Relaxed structures: Pm-3m SrTiO3(100) on Fd-3m MgSc2S4(100)

4 cells of SrTiO3(100) on 1 of MgSc2S4(100), with [001] along [011]; the film is strained by −3.6% and −3.6% in the plane and +2.6% along its normal. The learned potential PET-MAD placed the film on the substrate, for up to three pairs of terminations. DFT then relaxed up to 6 Å on each side of the interface, with the rest of the substrate held and the rest of the film rigid, and the same atoms of each slab alone.

The interface (7 Mg, 60 O, 28 S, 14 Sc, 20 Sr and 20 Ti atoms), relaxed in r2SCAN+rVV10:
149
Lattice="7.5195 0 0 0 7.5195 0 0 0 53.76" pbc="T T F"
S 5.631 0.377 7.132
S 1.776 1.713 7.867
Sc 3.732 0.363 8.421
Mg 7.416 0.268 8.643
S 3.67 5.584 9.806
Sc 1.825 3.394 9.901
S 0.039 5.493 10.052
S 3.916 1.965 10.379
S 7.278 2.042 10.374
Sc 5.59 3.922 10.37
Mg 3.811 7.317 11.623
S 1.825 3.767 12.594
Sc 0.116 5.681 12.74
Sc 0.025 1.949 12.849
S 5.797 3.899 12.825
S 1.787 0.047 12.897
S 5.83 7.513 12.912
Mg 3.76 3.76 14.134
S 0 1.769 15.385
S 0 5.751 15.385
Sc 1.88 0 15.464
Sc 5.64 0 15.464
S 3.76 1.769 15.542
S 3.76 5.751 15.542
Mg 0 3.76 16.793
S 1.991 0 18.044
S 5.529 0 18.044
Sc 3.76 1.88 18.122
Sc 3.76 5.64 18.122
S 1.991 3.76 18.201
S 5.529 3.76 18.201
Mg 0 0 19.451
S 7.516 2.074 20.698
S 3.758 5.532 20.664
S 3.762 2.028 20.763
Sc 1.874 3.82 20.783
Sc 5.641 3.826 20.788
S 0.003 5.571 20.895
Mg 3.766 7.439 22.093
Sc 7.507 1.889 23.149
S 1.73 3.799 23.351
S 5.78 3.802 23.382
S 5.765 0.145 23.452
S 1.781 0.178 23.496
Sc 0.004 5.827 23.513
Mg 3.738 2.563 23.981
S 0.221 5.829 26.031
S 3.795 1.421 26.085
Sc 1.945 7.48 27.321
Ti 3.902 1.916 28.325
Ti 7.488 5.529 28.285
O 1.892 1.81 28.369
O 1.973 5.647 28.406
O 0.231 7.494 28.516
O 3.621 7.478 28.581
O 5.702 1.741 28.741
O 0.018 3.73 28.696
O 3.848 3.72 28.67
O 5.688 5.717 28.68
Ti 0.037 1.864 28.81
Ti 3.838 5.583 28.811
O 0.136 1.812 30.623
Sr 1.931 3.731 30.561
Sr 5.699 3.725 30.594
O 3.766 5.611 30.623
Sr 5.696 7.482 30.601
O 3.743 1.832 30.678
O 0.099 5.633 30.68
Sr 1.936 7.478 30.672
Ti 3.809 1.848 32.564
O 5.705 2.162 32.614
O 0.375 3.709 32.629
O 3.488 3.736 32.639
O 5.68 5.28 32.629
Ti 0.056 5.601 32.566
O 4.133 7.468 32.639
O 7.249 7.496 32.65
O 1.921 1.518 32.689
O 1.945 5.923 32.676
Ti 0.06 1.842 32.751
Ti 3.812 5.601 32.754
O 0.053 1.843 34.671
O 3.812 1.843 34.671
Sr 1.933 3.723 34.671
Sr 5.692 3.723 34.671
O 0.053 5.602 34.671
O 3.812 5.602 34.671
Sr 1.933 7.482 34.671
Sr 5.692 7.482 34.671
Ti 0.053 1.843 36.673
O 1.933 1.843 36.673
Ti 3.812 1.843 36.673
O 5.692 1.843 36.673
O 0.053 3.723 36.673
O 3.812 3.723 36.673
Ti 0.053 5.602 36.673
O 1.933 5.602 36.673
Ti 3.812 5.602 36.673
O 5.692 5.602 36.673
O 0.053 7.482 36.673
O 3.812 7.482 36.673
O 0.053 1.843 38.676
O 3.812 1.843 38.676
Sr 1.933 3.723 38.676
Sr 5.692 3.723 38.676
O 0.053 5.602 38.676
O 3.812 5.602 38.676
Sr 1.933 7.482 38.676
Sr 5.692 7.482 38.676
Ti 0.053 1.843 40.678
O 1.933 1.843 40.678
Ti 3.812 1.843 40.678
O 5.692 1.843 40.678
O 0.053 3.723 40.678
O 3.812 3.723 40.678
Ti 0.053 5.602 40.678
O 1.933 5.602 40.678
Ti 3.812 5.602 40.678
O 5.692 5.602 40.678
O 0.053 7.482 40.678
O 3.812 7.482 40.678
Sr 1.934 3.722 42.634
Sr 5.694 3.722 42.634
Sr 1.934 7.482 42.634
Sr 5.694 7.482 42.634
O 0.053 1.842 42.661
O 3.812 1.842 42.661
O 0.053 5.602 42.661
O 3.812 5.602 42.661
Ti 0.053 1.842 44.707
O 1.933 1.84 44.669
Ti 3.813 1.842 44.707
O 5.692 1.84 44.669
O 0.052 3.721 44.67
O 3.812 3.721 44.67
Ti 0.053 5.602 44.707
O 1.933 5.6 44.669
Ti 3.813 5.602 44.707
O 5.692 5.6 44.669
O 0.052 7.481 44.67
O 3.812 7.481 44.67
Sr 1.934 3.723 46.508
Sr 5.694 3.723 46.508
Sr 1.934 7.483 46.508
Sr 5.694 7.483 46.508
O 0.052 1.841 46.665
O 3.812 1.841 46.665
O 0.052 5.601 46.665
O 3.812 5.601 46.665

The strained slab of Pm-3m SrTiO3(100) alone (60 O, 20 Sr and 20 Ti atoms), relaxed in r2SCAN+rVV10:
100
Lattice="7.5195 0 0 0 7.5195 0 0 0 32" pbc="T T F"
O 5.693 1.769 7.017
O 1.933 1.929 7.018
O 3.894 3.729 7.011
O 7.493 3.729 7.013
O 1.933 5.529 7.017
O 5.693 5.689 7.018
O 0.135 7.489 7.011
O 3.733 7.489 7.013
Ti 0.05 1.85 7.124
Ti 3.81 1.851 7.124
Ti 0.05 5.611 7.124
Ti 3.81 5.61 7.124
Sr 1.931 3.73 8.898
Sr 5.691 3.73 8.897
Sr 1.931 7.49 8.898
Sr 5.69 7.49 8.898
O 0.051 1.849 9.012
O 3.812 1.851 9.013
O 0.052 5.61 9.013
O 3.811 5.609 9.013
O 1.931 1.527 11.01
Ti 0.051 1.85 11.027
Ti 3.81 1.85 11.027
O 5.691 2.173 11.01
O 0.375 3.73 11.009
O 3.487 3.73 11.01
O 5.691 5.287 11.01
Ti 0.051 5.61 11.027
Ti 3.81 5.61 11.027
O 1.931 5.933 11.01
O 4.134 7.49 11.009
O 7.247 7.49 11.01
O 0.051 1.85 13.014
O 3.81 1.85 13.014
Sr 1.93 3.73 13.014
Sr 5.69 3.73 13.014
O 0.051 5.61 13.014
O 3.81 5.61 13.014
Sr 1.93 7.49 13.014
Sr 5.69 7.49 13.014
Ti 0.051 1.85 15.016
O 1.93 1.85 15.016
Ti 3.81 1.85 15.016
O 5.69 1.85 15.016
O 0.051 3.73 15.016
O 3.81 3.73 15.016
Ti 0.051 5.61 15.016
O 1.93 5.61 15.016
Ti 3.81 5.61 15.016
O 5.69 5.61 15.016
O 0.051 7.49 15.016
O 3.81 7.49 15.016
O 0.051 1.85 17.019
O 3.81 1.85 17.019
Sr 1.93 3.73 17.019
Sr 5.69 3.73 17.019
O 0.051 5.61 17.019
O 3.81 5.61 17.019
Sr 1.93 7.49 17.019
Sr 5.69 7.49 17.019
Ti 0.051 1.85 19.021
O 1.93 1.85 19.021
Ti 3.81 1.85 19.021
O 5.69 1.85 19.021
O 0.051 3.73 19.021
O 3.81 3.73 19.021
Ti 0.051 5.61 19.021
O 1.93 5.61 19.021
Ti 3.81 5.61 19.021
O 5.69 5.61 19.021
O 0.051 7.49 19.021
O 3.81 7.49 19.021
O 0.051 1.85 21.005
O 3.81 1.85 21.005
Sr 1.932 3.73 20.977
Sr 5.691 3.73 20.977
O 0.051 5.609 21.005
O 3.81 5.609 21.005
Sr 1.932 7.49 20.977
Sr 5.691 7.49 20.977
Ti 0.051 1.85 23.05
O 1.93 1.848 23.012
Ti 3.811 1.85 23.05
O 5.69 1.848 23.012
O 0.05 3.728 23.013
O 3.81 3.728 23.013
Ti 0.051 5.609 23.05
O 1.93 5.607 23.012
Ti 3.811 5.609 23.05
O 5.69 5.607 23.012
O 0.05 7.488 23.013
O 3.81 7.488 23.013
Sr 1.932 3.731 24.851
Sr 5.692 3.731 24.851
Sr 1.932 7.49 24.851
Sr 5.692 7.49 24.851
O 0.05 1.849 25.008
O 3.81 1.849 25.008
O 0.05 5.608 25.008
O 3.81 5.608 25.008

The interface (7 Mg, 60 O, 28 S, 14 Sc, 20 Sr and 20 Ti atoms), relaxed in r2SCAN+rVV10:
149
Lattice="7.5195 0 0 0 7.5195 0 0 0 53.76" pbc="T T F"
S 5.631 0.377 7.148
S 1.776 1.713 7.883
Sc 3.732 0.363 8.438
Mg 7.416 0.268 8.66
S 3.67 5.584 9.822
Sc 1.825 3.394 9.917
S 0.039 5.493 10.068
S 3.916 1.965 10.395
S 7.278 2.042 10.39
Sc 5.59 3.922 10.386
Mg 3.811 7.317 11.639
S 1.825 3.767 12.61
S 5.797 3.899 12.841
Sc 0.116 5.681 12.756
S 1.787 0.047 12.913
Sc 0.025 1.949 12.865
S 5.83 7.513 12.928
Mg 3.76 3.76 14.15
S 0 1.769 15.401
S 0 5.751 15.401
Sc 1.88 0 15.48
Sc 5.64 0 15.48
S 3.76 1.769 15.558
S 3.76 5.751 15.558
Mg 0 3.76 16.809
S 1.991 0 18.06
S 5.529 0 18.06
Sc 3.76 1.88 18.138
Sc 3.76 5.64 18.138
S 1.991 3.76 18.217
S 5.529 3.76 18.217
Mg 0 0 19.468
S 3.747 5.505 20.675
S 3.76 2.04 20.75
S 7.482 2.036 20.782
Sc 1.831 3.821 20.79
Sc 5.638 3.821 20.817
S 7.483 5.575 20.92
Mg 3.916 7.458 22
Sc 0.004 1.871 23.241
S 1.854 0.092 23.311
S 1.741 3.752 23.32
S 5.77 3.764 23.442
Sc 0.032 5.751 23.623
S 5.661 0.158 23.69
Mg 3.745 2.421 24.012
Sc 2.766 7.009 25.9
S 0.491 5.981 25.965
S 3.063 1.876 26.192
O 3.25 6.586 27.67
Sr 1.128 1.337 28.626
Sr 4.895 1.358 28.618
Sr 1.279 5.02 28.628
Sr 5.043 5.087 28.629
O 6.855 3.148 28.675
O 6.789 7.079 28.704
O 3.157 3.354 28.753
O 2.802 1.282 30.432
O 1.282 6.653 30.488
Ti 6.863 6.985 30.544
Ti 3.116 3.217 30.576
Ti 6.863 3.197 30.573
O 3.465 5.148 30.641
O 6.561 5.097 30.64
O 4.945 7.312 30.59
O 7.223 1.333 30.725
O 5 2.869 30.697
O 1.237 3.522 30.683
Ti 3.111 6.971 30.861
Sr 1.201 1.401 32.716
Sr 5.064 1.367 32.717
O 3.115 3.196 32.686
O 6.875 3.231 32.707
Sr 5.041 5.043 32.702
Sr 1.176 5.064 32.695
O 3.083 7.022 32.669
O 6.883 6.964 32.684
O 3.116 1.34 34.687
O 6.876 1.34 34.687
O 1.237 3.22 34.687
Ti 3.116 3.22 34.687
O 4.996 3.22 34.687
Ti 6.876 3.22 34.687
O 3.116 5.1 34.687
O 6.876 5.1 34.687
O 1.237 6.98 34.687
Ti 3.116 6.98 34.687
O 4.996 6.98 34.687
Ti 6.876 6.98 34.687
Sr 1.237 1.34 36.689
Sr 4.996 1.34 36.689
O 3.116 3.22 36.689
O 6.876 3.22 36.689
Sr 1.237 5.1 36.689
Sr 4.996 5.1 36.689
O 3.116 6.98 36.689
O 6.876 6.98 36.689
O 3.116 1.34 38.692
O 6.876 1.34 38.692
O 1.237 3.22 38.692
Ti 3.116 3.22 38.692
O 4.996 3.22 38.692
Ti 6.876 3.22 38.692
O 3.116 5.1 38.692
O 6.876 5.1 38.692
O 1.237 6.98 38.692
Ti 3.116 6.98 38.692
O 4.996 6.98 38.692
Ti 6.876 6.98 38.692
Sr 1.237 1.34 40.694
Sr 4.996 1.34 40.694
O 3.116 3.22 40.694
O 6.876 3.22 40.694
Sr 1.237 5.1 40.694
Sr 4.996 5.1 40.694
O 3.116 6.98 40.694
O 6.876 6.98 40.694
O 3.126 1.341 42.688
O 6.886 1.341 42.688
O 1.24 3.224 42.688
Ti 3.111 3.218 42.665
O 4.999 3.224 42.688
Ti 6.871 3.218 42.665
O 3.126 5.101 42.688
O 6.886 5.101 42.688
O 1.24 6.984 42.688
Ti 3.111 6.978 42.665
O 4.999 6.984 42.688
Ti 6.871 6.978 42.665
O 3.119 3.22 44.678
O 6.878 3.22 44.678
O 3.119 6.979 44.678
O 6.878 6.979 44.678
Sr 1.236 1.339 44.762
Sr 4.995 1.339 44.762
Sr 1.236 5.099 44.762
Sr 4.995 5.099 44.762
Ti 3.113 3.22 46.559
Ti 6.873 3.22 46.559
Ti 3.113 6.98 46.559
Ti 6.873 6.98 46.559
O 3.127 1.339 46.685
O 6.887 1.339 46.685
O 1.244 3.219 46.682
O 5.004 3.219 46.682
O 3.127 5.099 46.685
O 6.887 5.099 46.685
O 1.244 6.979 46.682
O 5.004 6.979 46.682

The strained slab of Pm-3m SrTiO3(100) alone (60 O, 20 Sr and 20 Ti atoms), relaxed in r2SCAN+rVV10:
100
Lattice="7.5195 0 0 0 7.5195 0 0 0 32" pbc="T T F"
O 3.122 3.187 6.995
O 6.88 3.188 6.995
O 3.121 6.947 6.995
O 6.881 6.947 6.995
Sr 1.242 1.308 7.094
Sr 5 1.309 7.094
Sr 1.242 5.068 7.094
Sr 5.001 5.069 7.094
O 2.784 1.308 8.995
O 7.219 1.308 8.995
O 5.001 2.849 8.995
Ti 3.121 3.188 8.961
Ti 6.88 3.188 8.96
O 1.241 3.525 8.995
O 3.459 5.067 8.995
O 6.543 5.067 8.995
O 1.241 6.609 8.995
Ti 3.12 6.947 8.962
Ti 6.88 6.948 8.96
O 5.001 7.285 8.994
Sr 1.24 1.308 11.05
Sr 5.001 1.308 11.05
O 3.121 3.188 10.998
O 6.881 3.188 10.999
Sr 1.24 5.067 11.05
Sr 5.001 5.067 11.05
O 3.121 6.947 10.998
O 6.88 6.948 10.999
O 3.121 1.308 13
O 6.88 1.308 13
O 1.241 3.188 13
Ti 3.121 3.188 13
O 5.001 3.188 13
Ti 6.88 3.188 13
O 3.121 5.068 13
O 6.88 5.068 13
O 1.241 6.948 13
Ti 3.121 6.948 13
O 5.001 6.948 13
Ti 6.88 6.948 13
Sr 1.241 1.308 15.002
Sr 5.001 1.308 15.002
O 3.121 3.188 15.002
O 6.88 3.188 15.002
Sr 1.241 5.068 15.002
Sr 5.001 5.068 15.002
O 3.121 6.948 15.002
O 6.88 6.948 15.002
O 3.121 1.308 17.005
O 6.88 1.308 17.005
O 1.241 3.188 17.005
Ti 3.121 3.188 17.005
O 5.001 3.188 17.005
Ti 6.88 3.188 17.005
O 3.121 5.068 17.005
O 6.88 5.068 17.005
O 1.241 6.948 17.005
Ti 3.121 6.948 17.005
O 5.001 6.948 17.005
Ti 6.88 6.948 17.005
Sr 1.241 1.308 19.007
Sr 5.001 1.308 19.007
O 3.121 3.188 19.007
O 6.88 3.188 19.007
Sr 1.241 5.068 19.007
Sr 5.001 5.068 19.007
O 3.121 6.948 19.007
O 6.88 6.948 19.007
O 3.13 1.309 21
O 6.89 1.309 21
O 1.244 3.192 21.001
Ti 3.115 3.186 20.978
O 5.004 3.192 21.001
Ti 6.875 3.186 20.978
O 3.13 5.069 21
O 6.89 5.069 21
Ti 3.115 6.946 20.978
Ti 6.875 6.946 20.978
O 1.244 6.951 21.001
O 5.004 6.951 21.001
O 3.123 3.188 22.991
O 6.883 3.188 22.991
O 3.123 6.947 22.991
O 6.883 6.947 22.991
Sr 1.24 1.307 23.075
Sr 5 1.307 23.075
Sr 1.24 5.067 23.075
Sr 5 5.067 23.075
Ti 3.117 3.188 24.872
Ti 6.877 3.188 24.872
Ti 3.117 6.948 24.872
Ti 6.877 6.948 24.872
O 3.132 1.307 24.998
O 6.891 1.307 24.998
O 1.248 3.187 24.995
O 5.008 3.187 24.995
O 3.132 5.067 24.998
O 6.891 5.067 24.998
O 1.248 6.946 24.995
O 5.008 6.946 24.995
